Relaxed structures from a DFT study of an O vacancy in amorphous In-Ga oxide (In:Ga = 2:1)

They can include metastable forms and reference structures, such as a clean host or a free molecule. Learned potentials proposed many of the starting structures, and made any amorphous part.

A periodic cell (Ga24In48O107, charge +2), relaxed in r2SCAN:
179
Lattice="13.1454 0 0 0 13.1454 0 0 0 13.1454" pbc="T T T"
In 7.54 0.884 0.044
Ga 10.758 2.594 0.105
Ga 4.805 2.729 0.268
O 11.836 5.976 0.332
O 4.639 6.557 0.528
O 9.606 8.148 0.487
O 3.364 11.755 0.452
O 11.244 10.726 0.61
O 9.001 12.691 0.646
In 12.045 12.699 0.565
O 7.017 5.348 0.835
O 2.317 8.675 0.831
O 5.934 12.761 0.777
O 9.043 2.201 0.907
O 7.213 9.823 0.895
O 0.633 0.88 1.014
O 1.452 5.676 0.992
In 7.648 7.484 0.958
In 9.17 10.642 1.023
O 3.784 1.242 1.082
O 6.364 2.365 1.257
O 3.878 3.975 1.342
In 12.994 4.453 1.468
In 5.4 10.912 1.587
Ga 12.559 9.767 1.682
O 1.002 10.901 1.796
O 11.47 2.966 1.921
In 10.804 6.874 1.88
In 2.309 12.951 1.862
In 7.888 3.767 1.981
O 12.762 7.908 2.069
In 5.253 5.81 2.442
O 4.457 9.303 2.436
O 11.454 0.013 2.541
In 9.3 0.609 2.506
O 9.343 5.311 2.514
In 5.382 0.862 2.556
O 6.779 7.382 2.794
In 2.421 9.525 2.83
In 12.919 1.598 2.882
O 1.137 3.303 2.943
Ga 2.94 3.559 2.856
O 9.271 11.399 2.974
O 4.104 12.318 3.094
O 12.121 5.487 3.216
O 9.772 7.915 3.373
O 11.791 10.099 3.388
O 8.951 2.628 3.53
O 7.18 0.424 3.568
O 6.585 4.633 3.618
O 1.468 0.436 3.732
O 3.688 4.999 3.746
Ga 0.243 6.856 3.703
O 4.081 2.266 3.779
In 10.563 3.972 3.768
O 6.321 10.858 3.775
O 1.853 7.852 3.9
Ga 10.972 11.723 3.895
In 8.367 6.446 4.108
In 5.782 8.77 4.142
O 1.584 10.589 4.545
O 12.014 2.537 4.594
Ga 10.778 8.917 4.584
O 9.71 0.141 4.655
O 4.752 7.054 4.731
Ga 4.697 11.47 4.65
In 8.114 11.576 4.757
O 1.237 5.651 4.862
Ga 0.893 12.217 4.925
In 5.15 3.818 5.012
In 8.059 1.568 5.119
Ga 2.946 6.492 5.085
O 12.38 7.783 5.059
O 12.245 12.43 5.175
O 4.283 9.825 5.279
O 10.102 10.601 5.319
In 3.074 1.252 5.365
In 0.353 3.873 5.351
O 9.54 5.159 5.423
O 7.248 7.492 5.508
In 0.977 8.979 5.75
In 11.24 0.983 5.982
O 6.814 2.96 6.022
O 4.306 12.688 5.982
O 9.972 8.087 6.13
O 1.85 2.816 6.305
Ga 5.737 6.566 6.346
O 4.16 5.292 6.372
O 7.282 10.498 6.391
O 1.701 13.068 6.385
In 11.221 6.505 6.46
O 2.452 7.705 6.538
O 9.619 2.307 6.622
O 4.405 2.406 6.606
O 7.701 0.17 6.709
O 12.116 4.693 6.692
In 8.366 4.116 6.943
In 8.229 8.741 7.092
O 12.64 9.865 7.053
In 3.874 9.124 7.239
In 10.881 10.949 7.244
O 12.453 1.918 7.396
O 5.666 8.055 7.414
Ga 3.122 12.066 7.433
O 6.661 5.301 7.507
O 2.124 10.424 7.469
In 3.188 3.972 7.652
O 10.487 12.945 7.711
Ga 5.884 2.106 7.768
In 6.486 11.892 7.752
Ga 8.951 0.991 7.964
In 1.118 1.333 8.052
In 11.329 3.457 8.235
O 4.587 11.059 8.173
O 9.431 10.058 8.421
O 7.639 2.426 8.481
Ga 0.636 10.07 8.513
O 11.188 6.863 8.571
O 5.591 0.548 8.737
O 9.542 4.607 8.651
O 8.114 7.462 8.793
O 2.546 13.139 8.82
O 4.902 3.363 9.003
O 2.144 5.417 8.976
O 2.14 2.832 9.119
Ga 6.059 4.798 9.209
O 10.09 1.873 9.347
Ga 9.497 6.378 9.269
O 0.701 8.388 9.28
In 6.076 7.852 9.433
O 3.881 8.592 9.362
O 7.797 12.265 9.441
O 12.993 11.289 9.585
In 2.416 7.263 9.819
O 12.469 4.016 9.881
Ga 12.306 7.549 9.864
Ga 1.119 4.268 9.989
O 6.389 9.81 9.968
Ga 9.027 10.948 9.973
O 5.197 6.151 10.148
O 0.138 1.052 10.182
In 11.293 0.47 10.26
In 4.346 10.493 10.293
Ga 6.447 0.202 10.351
In 8.627 3.021 10.408
O 7.295 4.575 10.549
In 1.451 12.495 10.494
In 3.657 2.482 10.641
O 10.495 11.807 10.739
O 11.215 8.732 10.794
O 2.392 10.682 10.906
O 0 6.399 11.067
O 9.875 6.431 11.069
O 7.711 1.254 11.2
O 5.298 12.163 11.262
In 12.039 10.504 11.428
O 8.826 9.849 11.527
O 1.953 3.678 11.586
In 11.533 5.022 11.588
O 2.558 0.819 11.669
Ga 9.697 8.153 11.739
O 5.106 1.544 11.899
O 10 3.622 11.884
O 2.644 7.053 11.889
O 4.642 4.07 12.024
In 6.772 9.608 11.983
In 6.186 5.591 12.055
O 7.179 7.513 12.053
In 0.685 1.875 12.177
O 0.245 11.95 12.255
O 11.44 1.044 12.398
O 4.713 9.483 12.381
Ga 4.269 13.131 12.627
O 12.585 3.442 12.771
O 0 9.245 12.82
In 2.993 5.136 12.861
In 1.792 10.466 12.904
In 0.545 7.265 13.101
Ga 3.796 8.075 13.088

A periodic cell (Ga24In48O107, charge +2), relaxed in HSE06:
179
Lattice="13.1454 0 0 0 13.1454 0 0 0 13.1454" pbc="T T T"
Ga 3.819 8.069 0.031
In 7.505 0.903 0.062
Ga 10.724 2.595 0.126
Ga 4.77 2.727 0.296
O 11.828 5.957 0.314
O 3.33 11.765 0.441
O 9.61 8.06 0.455
O 11.209 10.736 0.631
In 12.06 12.691 0.589
O 4.591 6.55 0.693
O 5.912 12.728 0.745
O 8.946 12.722 0.7
O 7.07 5.329 0.798
O 2.319 8.707 0.846
O 9.002 2.235 0.918
O 7.257 9.825 0.868
O 0.629 0.882 1.013
O 1.411 5.697 0.965
In 7.678 7.404 0.965
O 3.778 1.191 1.085
In 9.142 10.696 1.087
O 6.327 2.349 1.268
O 3.707 3.876 1.292
In 5.289 10.826 1.327
In 12.985 4.453 1.458
Ga 12.543 9.775 1.683
O 0.988 10.905 1.798
O 11.453 2.986 1.915
In 10.803 6.856 1.86
In 2.306 12.953 1.88
In 7.833 3.787 2.017
O 12.735 7.916 2.059
O 11.437 0.036 2.54
In 9.277 0.641 2.521
In 5.377 0.787 2.531
O 4.455 9.37 2.488
O 9.312 5.354 2.554
In 5.219 5.944 2.611
O 6.846 7.418 2.82
In 2.412 9.544 2.84
In 12.9 1.61 2.875
Ga 2.903 3.531 2.869
O 1.093 3.311 2.96
O 9.276 11.406 3.02
O 4.072 12.321 3.107
O 12.106 5.5 3.193
O 9.824 7.975 3.327
O 11.813 10.133 3.395
O 7.182 0.466 3.542
O 8.938 2.656 3.538
O 6.488 4.587 3.585
O 1.429 0.436 3.718
O 3.636 4.973 3.749
Ga 0.229 6.865 3.686
O 4.044 2.24 3.782
In 10.544 3.991 3.753
O 1.839 7.857 3.87
O 6.356 10.878 3.882
Ga 10.971 11.745 3.901
In 8.475 6.574 4.163
In 5.809 8.816 4.153
O 1.573 10.595 4.548
O 12.003 2.56 4.587
O 4.758 7.041 4.63
Ga 10.815 8.94 4.566
Ga 4.698 11.46 4.631
O 9.704 0.162 4.652
In 8.134 11.577 4.805
O 1.209 5.665 4.853
Ga 0.886 12.228 4.92
In 5.127 3.771 4.992
Ga 2.93 6.488 5.05
In 8.043 1.572 5.106
O 12.388 7.797 5.059
O 12.239 12.447 5.181
In 0.359 3.876 5.338
O 4.295 9.821 5.298
O 10.128 10.591 5.335
In 3.077 1.243 5.376
O 9.553 5.168 5.414
O 7.231 7.512 5.52
In 0.983 8.982 5.734
In 11.245 1.01 5.964
O 6.813 2.957 6.022
O 9.942 8.013 6.04
O 4.283 12.672 5.977
O 1.857 2.834 6.303
O 4.178 5.287 6.335
Ga 5.735 6.545 6.311
O 1.696 13.085 6.374
In 11.255 6.503 6.452
O 2.458 7.712 6.487
O 7.351 10.491 6.465
O 9.62 2.324 6.599
O 4.408 2.403 6.606
O 7.705 0.165 6.692
O 12.137 4.697 6.689
In 8.376 4.123 6.913
O 12.659 9.871 7.049
In 8.308 8.75 7.098
In 3.855 9.124 7.239
In 10.926 10.991 7.23
O 12.455 1.92 7.404
O 5.582 7.995 7.399
Ga 3.12 12.063 7.426
O 6.679 5.295 7.484
O 2.134 10.421 7.467
In 3.206 3.976 7.639
O 10.471 12.961 7.642
In 6.49 11.894 7.745
Ga 5.9 2.106 7.76
Ga 8.976 1.017 7.916
In 1.118 1.344 8.05
In 11.347 3.468 8.229
O 4.594 11.063 8.178
O 9.526 10.046 8.411
O 7.66 2.415 8.469
O 11.202 6.897 8.542
Ga 0.655 10.044 8.509
O 9.57 4.625 8.592
O 5.631 0.541 8.719
O 8.121 7.469 8.768
O 2.499 13.119 8.808
O 4.913 3.367 8.991
O 2.186 5.42 8.991
O 2.157 2.833 9.11
Ga 6.09 4.789 9.184
Ga 9.515 6.382 9.235
O 10.098 1.862 9.343
O 0.732 8.357 9.261
In 6.059 7.835 9.383
O 3.866 8.603 9.374
O 7.761 12.17 9.469
O 13.037 11.249 9.603
O 12.491 4.048 9.859
In 2.438 7.255 9.859
Ga 12.334 7.533 9.851
Ga 1.144 4.27 9.98
O 6.325 9.75 10.026
Ga 9.065 10.92 9.954
O 5.25 6.135 10.134
O 0.119 1.05 10.24
Ga 6.455 0.159 10.34
In 4.348 10.51 10.282
In 11.269 0.521 10.37
In 8.622 2.974 10.409
O 7.316 4.531 10.524
In 1.444 12.494 10.503
In 3.667 2.537 10.652
O 10.515 11.81 10.716
O 11.278 8.719 10.806
O 2.424 10.704 10.947
O 9.917 6.423 11.024
O 0.019 6.402 11.075
O 7.685 1.226 11.212
O 5.232 12.201 11.236
O 8.848 9.768 11.448
In 12.048 10.512 11.415
O 1.974 3.696 11.577
In 11.553 4.998 11.581
O 2.551 0.83 11.656
Ga 9.77 8.128 11.735
O 10.027 3.587 11.848
O 5.065 1.589 11.912
O 2.721 7.071 11.918
In 6.23 5.531 12.041
In 6.828 9.515 11.984
O 4.653 4.11 12.059
O 7.123 7.454 12.095
In 0.728 1.891 12.196
O 0.228 11.944 12.261
O 11.366 1.019 12.462
Ga 4.221 0.02 12.607
O 4.789 9.522 12.591
O 12.595 3.417 12.771
O 13.134 9.253 12.836
In 2.999 5.16 12.901
In 1.77 10.469 12.916
In 0.514 7.275 13.105

A periodic cell (Ga24In48O107, charge +2), relaxed in r2SCAN:
179
Lattice="13.1454 0 0 0 13.1454 0 0 0 13.1454" pbc="T T T"
In 7.542 0.94 0.08
Ga 10.776 2.618 0.15
Ga 4.793 2.758 0.127
O 11.832 5.951 0.358
O 4.698 6.618 0.474
O 9.594 8.201 0.514
O 3.377 11.728 0.492
O 11.247 10.757 0.601
In 12.095 12.708 0.614
O 8.957 12.721 0.685
O 7.074 5.427 0.843
O 2.319 8.684 0.818
O 5.923 12.799 0.795
O 9.047 2.246 0.936
O 7.168 9.862 0.899
In 9.162 10.662 0.943
O 0.664 0.896 1.033
O 3.767 1.265 1.023
O 1.489 5.661 0.964
In 7.616 7.585 0.985
O 6.34 2.42 1.194
O 3.894 3.988 1.316
In 13.013 4.464 1.475
Ga 12.552 9.747 1.648
In 5.402 10.969 1.65
O 0.986 10.917 1.789
In 10.79 6.873 1.88
In 2.325 12.959 1.885
O 11.482 2.979 1.964
In 7.897 3.791 1.977
O 12.764 7.891 2.065
In 5.269 5.763 2.335
In 9.29 0.634 2.528
In 5.349 0.962 2.526
O 9.354 5.31 2.539
O 4.429 9.361 2.471
O 11.447 0.032 2.579
Ga 2.939 3.629 2.829
O 6.733 7.395 2.809
In 2.39 9.545 2.819
In 12.924 1.62 2.911
O 9.314 11.366 2.925
O 1.143 3.329 2.98
O 4.113 12.381 3.112
O 12.135 5.482 3.241
O 9.766 7.905 3.389
O 11.825 10.071 3.376
O 7.123 0.475 3.544
O 8.947 2.635 3.553
O 6.581 4.641 3.584
O 3.71 5.071 3.711
Ga 0.239 6.866 3.708
O 1.467 0.448 3.766
O 4.051 2.319 3.767
In 10.56 3.983 3.796
O 6.307 10.869 3.781
O 1.835 7.891 3.916
Ga 11.001 11.684 3.859
In 8.338 6.445 4.103
In 5.737 8.774 4.143
O 12.004 2.533 4.628
Ga 10.783 8.9 4.588
O 1.581 10.627 4.566
O 9.559 0.117 4.688
Ga 4.684 11.513 4.664
In 8.14 11.509 4.657
O 4.729 7.113 4.845
O 1.255 5.675 4.866
In 5.129 3.866 5.003
Ga 0.86 12.238 4.963
In 7.976 1.59 5.12
Ga 2.947 6.513 5.12
O 12.372 7.779 5.073
O 12.202 12.46 5.166
In 0.357 3.902 5.33
O 4.302 9.875 5.319
O 10.119 10.593 5.278
In 3.046 1.28 5.355
O 9.538 5.196 5.44
O 7.257 7.521 5.513
In 0.954 8.998 5.738
In 11.145 0.99 5.975
O 6.813 3.072 6.001
O 4.244 12.713 5.991
O 9.987 8.13 6.172
O 1.821 2.82 6.326
O 4.139 5.295 6.374
Ga 5.75 6.61 6.392
O 7.37 10.601 6.401
O 1.653 13.085 6.44
In 11.202 6.509 6.485
O 9.534 2.316 6.602
O 4.425 2.366 6.581
O 2.42 7.739 6.566
O 12.118 4.695 6.688
O 7.287 0.494 6.921
In 8.353 4.173 6.966
O 12.63 9.934 7.026
In 8.218 8.756 7.107
In 3.863 9.143 7.247
In 10.826 10.957 7.23
O 5.713 8.145 7.423
Ga 3.101 12.102 7.446
O 12.352 1.854 7.45
O 2.128 10.466 7.525
O 6.655 5.371 7.553
O 10.249 12.935 7.568
Ga 5.98 2.026 7.677
In 3.224 3.962 7.671
In 6.489 11.863 7.804
Ga 8.892 1.08 8.002
In 1.058 1.361 8.028
O 4.583 11.124 8.199
In 11.359 3.49 8.265
O 7.632 2.526 8.539
Ga 0.605 10.075 8.508
O 9.398 10.094 8.451
O 9.574 4.625 8.648
O 11.179 6.877 8.589
O 8.138 7.498 8.823
O 2.591 0.082 8.863
O 4.913 3.359 8.931
O 5.419 0.718 8.998
O 2.151 5.387 8.982
O 2.171 2.768 9.111
Ga 6.031 4.775 9.245
Ga 9.494 6.38 9.297
O 0.646 8.399 9.276
O 3.851 8.586 9.338
O 10.089 1.896 9.358
In 6.095 7.861 9.44
O 7.762 12.324 9.453
O 12.958 11.283 9.586
In 2.364 7.261 9.785
O 12.534 4.019 9.89
Ga 12.239 7.597 9.911
O 6.392 9.835 9.927
Ga 1.208 4.19 10.019
Ga 9.023 11.01 9.993
In 3.801 1.758 10.113
O 5.219 6.183 10.168
O 0.136 1.077 10.252
In 4.322 10.472 10.292
In 11.264 0.588 10.424
In 8.633 3.068 10.437
Ga 6.47 0.22 10.463
O 7.347 4.656 10.532
In 1.375 12.469 10.488
O 10.496 11.871 10.719
O 11.108 8.769 10.814
O 2.37 10.685 10.899
O 9.889 6.428 11.09
O 13.1 6.465 11.101
O 7.782 1.267 11.238
O 5.359 12.087 11.327
In 11.98 10.514 11.459
O 2.6 0.696 11.636
O 1.927 3.685 11.644
In 11.574 5.017 11.595
O 8.806 9.971 11.594
Ga 9.554 8.146 11.748
O 5.114 1.493 11.823
O 10.04 3.617 11.888
O 2.617 7.049 11.859
O 4.765 4.155 12.041
O 7.33 7.612 12.023
In 6.737 9.715 11.968
In 6.25 5.654 12.056
In 0.829 1.925 12.208
O 4.691 9.438 12.283
O 0.225 11.942 12.263
O 11.355 1.02 12.502
Ga 4.294 13.106 12.669
O 12.588 3.401 12.803
In 3.031 5.115 12.781
O 13.128 9.243 12.834
In 1.783 10.475 12.9
Ga 3.765 8.069 13.031
In 0.552 7.254 13.104

A periodic cell (Ga24In48O107, charge +2), relaxed in HSE06:
179
Lattice="13.1454 0 0 0 13.1454 0 0 0 13.1454" pbc="T T T"
In 7.52 0.955 0.093
Ga 4.775 2.766 0.134
Ga 10.757 2.615 0.154
O 11.82 5.932 0.352
O 4.657 6.609 0.523
O 9.603 8.148 0.507
O 3.35 11.749 0.499
O 11.225 10.767 0.605
In 12.1 12.71 0.62
O 8.902 12.739 0.742
O 2.32 8.699 0.812
O 5.907 12.796 0.79
O 9.023 2.267 0.943
O 7.056 5.407 0.855
O 1.455 5.67 0.942
O 7.196 9.866 0.896
O 0.656 0.897 1.03
O 3.759 1.257 1.038
In 7.648 7.531 1.001
In 9.152 10.695 0.974
O 6.322 2.416 1.196
O 3.844 3.965 1.306
In 13.004 4.459 1.463
Ga 12.544 9.747 1.639
In 5.42 10.973 1.648
O 0.976 10.904 1.791
In 10.797 6.854 1.878
In 2.327 12.975 1.888
O 11.475 2.985 1.962
In 7.873 3.793 2.002
O 12.744 7.89 2.058
In 5.267 5.772 2.357
In 9.283 0.659 2.542
In 5.339 0.96 2.523
O 4.421 9.408 2.496
O 11.437 0.044 2.573
O 9.332 5.324 2.557
Ga 2.929 3.621 2.836
O 6.751 7.396 2.817
In 2.378 9.548 2.806
In 12.92 1.628 2.904
O 9.325 11.351 2.947
O 1.131 3.329 2.961
O 4.123 12.389 3.117
O 12.127 5.486 3.226
O 9.791 7.915 3.373
O 11.831 10.08 3.371
O 7.112 0.508 3.539
O 8.95 2.64 3.56
O 6.539 4.606 3.573
O 3.704 5.062 3.705
Ga 0.234 6.867 3.697
O 1.458 0.448 3.751
O 4.034 2.313 3.778
In 10.555 3.988 3.784
O 6.324 10.869 3.792
O 1.822 7.898 3.895
Ga 11.011 11.692 3.856
In 8.384 6.497 4.128
In 5.728 8.775 4.139
O 12.011 2.55 4.623
Ga 10.802 8.908 4.574
O 1.579 10.631 4.566
O 9.546 0.12 4.684
Ga 4.69 11.512 4.657
In 8.159 11.496 4.663
O 1.251 5.673 4.846
O 4.733 7.102 4.82
In 5.123 3.851 5
Ga 0.867 12.248 4.959
In 7.969 1.589 5.118
Ga 2.945 6.514 5.102
O 12.38 7.783 5.071
O 12.208 12.483 5.151
In 0.361 3.908 5.339
O 4.34 9.882 5.341
O 10.144 10.592 5.286
In 3.056 1.282 5.369
O 9.542 5.196 5.431
O 7.255 7.531 5.516
In 0.952 9.004 5.719
In 11.154 1.005 5.965
O 6.818 3.066 6.001
O 4.236 12.708 5.987
O 9.982 8.099 6.129
O 1.827 2.832 6.329
O 4.14 5.285 6.358
Ga 5.746 6.604 6.377
O 7.408 10.603 6.412
O 1.661 13.103 6.431
In 11.217 6.511 6.479
O 2.421 7.76 6.528
O 9.539 2.321 6.585
O 4.432 2.37 6.58
O 12.127 4.704 6.688
O 7.299 0.494 6.935
In 8.358 4.176 6.951
O 12.647 9.953 7.025
In 8.257 8.759 7.092
In 3.853 9.149 7.248
In 10.844 10.976 7.226
O 12.358 1.867 7.45
O 5.672 8.122 7.412
O 6.66 5.364 7.538
O 2.144 10.478 7.533
Ga 3.116 12.107 7.457
O 10.257 12.946 7.54
Ga 5.989 2.036 7.682
In 3.24 3.965 7.673
In 6.502 11.859 7.792
Ga 8.914 1.104 7.976
In 1.063 1.372 8.018
O 4.604 11.136 8.214
In 11.372 3.502 8.267
O 9.431 10.094 8.435
O 7.649 2.532 8.531
Ga 0.624 10.064 8.506
O 9.592 4.645 8.605
O 11.187 6.904 8.569
O 8.139 7.5 8.789
O 2.569 0.087 8.858
O 4.919 3.367 8.921
O 5.424 0.741 9.004
O 2.169 5.389 8.989
O 2.182 2.766 9.11
Ga 6.052 4.77 9.237
Ga 9.506 6.394 9.271
O 0.668 8.382 9.261
O 3.84 8.594 9.336
O 10.089 1.887 9.364
In 6.092 7.853 9.403
O 7.73 12.258 9.474
O 12.992 11.261 9.602
In 2.381 7.257 9.795
O 12.545 4.042 9.878
Ga 12.259 7.591 9.898
Ga 1.221 4.191 10.016
O 6.369 9.791 9.975
Ga 9.029 10.979 9.989
In 3.807 1.747 10.109
O 5.258 6.182 10.156
O 0.113 1.069 10.287
In 4.331 10.462 10.317
In 8.62 3.035 10.446
Ga 6.464 0.187 10.456
In 11.245 0.596 10.466
O 7.342 4.616 10.543
In 1.375 12.475 10.497
O 10.501 11.86 10.7
O 11.158 8.774 10.816
O 2.388 10.71 10.926
O 9.906 6.441 11.06
O 13.084 6.468 11.111
O 7.752 1.246 11.249
O 5.3 12.123 11.308
In 11.995 10.526 11.451
O 2.583 0.713 11.626
In 11.577 5.003 11.594
O 8.81 9.906 11.56
O 1.909 3.705 11.651
O 5.075 1.519 11.838
Ga 9.633 8.146 11.758
O 10.049 3.6 11.866
O 2.626 7.049 11.86
In 6.755 9.613 11.988
O 4.752 4.18 12.064
In 6.249 5.631 12.059
O 7.285 7.55 12.078
In 0.846 1.936 12.208
O 4.705 9.438 12.32
O 0.215 11.94 12.271
O 11.284 0.992 12.534
Ga 4.278 13.115 12.671
O 12.577 3.375 12.803
In 3.019 5.125 12.8
O 13.122 9.249 12.846
In 1.779 10.484 12.91
Ga 3.764 8.065 13.042
In 0.533 7.26 13.098

A periodic cell (Ga24In48O107), relaxed in r2SCAN:
179
Lattice="13.1454 0 0 0 13.1454 0 0 0 13.1454" pbc="T T T"
Ga 4.876 2.726 0.056
In 7.684 0.579 0.189
Ga 10.81 2.533 0.198
O 11.913 5.909 0.307
O 4.683 6.583 0.453
O 9.729 7.987 0.453
O 11.128 10.83 0.565
O 3.306 11.732 0.595
In 12.218 12.674 0.681
O 2.26 8.686 0.788
In 9.002 11.16 0.75
O 7.111 5.357 0.881
O 1.528 5.674 0.91
O 7.283 9.799 0.899
O 5.837 12.718 0.856
O 0.684 0.935 1.015
O 3.784 1.27 0.983
O 9.11 1.997 1.047
O 6.441 2.281 1.01
In 7.818 7.49 1.123
O 3.907 3.952 1.255
In 13.074 4.445 1.419
In 5.366 10.773 1.387
Ga 12.418 9.754 1.626
O 0.85 10.941 1.745
In 10.845 6.793 1.848
In 2.344 13.069 1.943
O 11.477 3.027 1.962
In 7.914 3.718 1.99
O 12.765 7.93 2.068
In 5.324 5.666 2.282
O 4.319 9.347 2.425
In 5.37 1.051 2.512
O 11.444 0.071 2.601
O 9.305 5.389 2.56
In 9.279 0.76 2.766
Ga 2.959 3.716 2.807
O 6.679 7.286 2.811
In 2.279 9.577 2.777
In 12.898 1.688 2.915
O 1.165 3.355 2.899
O 9.21 11.64 2.874
O 12.184 5.512 3.169
O 6.285 4.094 3.269
O 9.891 8.013 3.258
O 11.748 10.191 3.352
O 7.137 0.713 3.548
O 3.917 12.806 3.463
O 3.685 5.215 3.638
O 6.138 11.035 3.569
O 1.298 0.457 3.743
O 8.982 2.75 3.665
Ga 0.249 6.89 3.687
O 3.986 2.409 3.769
In 10.578 4.106 3.799
O 1.841 7.906 3.898
Ga 10.926 11.8 3.925
In 5.643 8.801 4.038
In 8.498 6.848 4.312
O 1.5 10.633 4.512
In 8.033 10.948 4.51
O 12.029 2.621 4.641
Ga 10.832 8.945 4.562
Ga 4.708 11.606 4.657
O 9.683 0.234 4.779
O 1.248 5.684 4.845
O 7.611 8.832 4.844
Ga 0.807 12.246 4.947
In 5.194 3.832 4.995
Ga 2.958 6.527 5.037
O 4.711 7.224 4.971
O 12.397 7.834 5.058
In 7.996 1.648 5.232
In 3.18 1.186 5.292
O 4.243 9.961 5.255
O 10.095 10.6 5.27
O 12.166 12.44 5.322
In 0.402 3.909 5.394
O 9.822 5.302 5.402
O 7.151 5.846 5.501
In 1.003 9.021 5.759
In 11.153 1.109 6.016
O 9.863 8.008 6.018
O 6.841 3.146 6.168
O 4.431 12.678 6.166
O 1.873 2.748 6.286
O 4.125 5.216 6.316
Ga 5.684 6.449 6.432
O 1.76 13.039 6.366
In 11.29 6.527 6.46
O 2.446 7.725 6.543
O 7.346 10.874 6.48
O 4.476 2.327 6.585
O 9.58 2.474 6.712
In 8.243 4.562 6.824
O 12.298 4.759 6.814
O 7.332 0.652 6.999
In 8.192 8.968 7.02
O 12.596 9.925 7.011
O 5.926 8.158 7.225
In 3.964 9.103 7.151
In 10.878 11.136 7.192
O 12.391 1.917 7.463
O 2.11 10.408 7.473
Ga 3.117 12.023 7.453
In 3.24 3.891 7.644
Ga 6.038 2.083 7.746
O 10.297 13.077 7.706
In 6.332 12.084 7.76
In 1.091 1.335 7.934
O 6.458 5.48 7.962
Ga 8.919 1.257 8.071
In 11.267 3.54 8.214
O 4.558 11.038 8.252
O 9.542 4.79 8.445
O 9.474 10.158 8.359
O 11.263 6.985 8.519
Ga 0.587 10.034 8.483
O 8.237 7.62 8.711
O 2.556 0.031 8.839
O 7.605 2.471 8.781
O 5.416 0.662 8.992
O 4.849 3.281 8.995
O 2.182 5.34 8.959
O 2.13 2.727 9.091
Ga 9.574 6.487 9.176
O 3.922 8.485 9.206
In 6.171 7.656 9.25
O 0.709 8.376 9.267
O 10.115 2.018 9.48
Ga 5.904 4.673 9.53
O 7.61 12.185 9.516
O 12.947 11.239 9.573
In 2.424 7.219 9.749
O 12.484 4.007 9.871
Ga 12.306 7.574 9.907
Ga 8.976 10.978 9.927
Ga 1.165 4.179 9.976
O 6.329 9.59 10.005
In 3.753 1.664 10.071
O 0.124 1.03 10.281
In 4.369 10.357 10.307
In 11.248 0.58 10.432
O 5.199 6.224 10.352
Ga 6.424 0.17 10.53
In 1.36 12.405 10.464
In 8.557 2.974 10.644
O 7.313 4.578 10.704
O 10.436 11.869 10.691
O 11.155 8.716 10.804
O 2.414 10.633 10.929
O 9.953 6.368 10.97
O 0.001 6.411 11.071
O 5.257 12.047 11.345
O 7.782 1.124 11.368
O 8.844 9.862 11.485
In 11.883 10.514 11.469
O 2.573 0.626 11.629
O 1.912 3.693 11.601
In 11.559 4.959 11.582
O 5.07 1.444 11.742
Ga 9.608 8.05 11.741
O 2.641 7.09 11.837
O 4.792 4.135 11.994
In 6.828 9.479 11.975
O 9.982 3.607 12.063
O 7.482 7.492 12.133
In 0.879 1.905 12.171
In 6.267 5.686 12.162
O 0.199 11.914 12.224
O 4.771 9.493 12.534
O 11.235 0.884 12.568
In 3.063 5.104 12.733
Ga 4.254 13.083 12.678
O 12.587 3.308 12.779
O 13.041 9.247 12.846
In 1.72 10.486 12.908
In 0.556 7.264 13.065
Ga 3.758 8.062 13.081
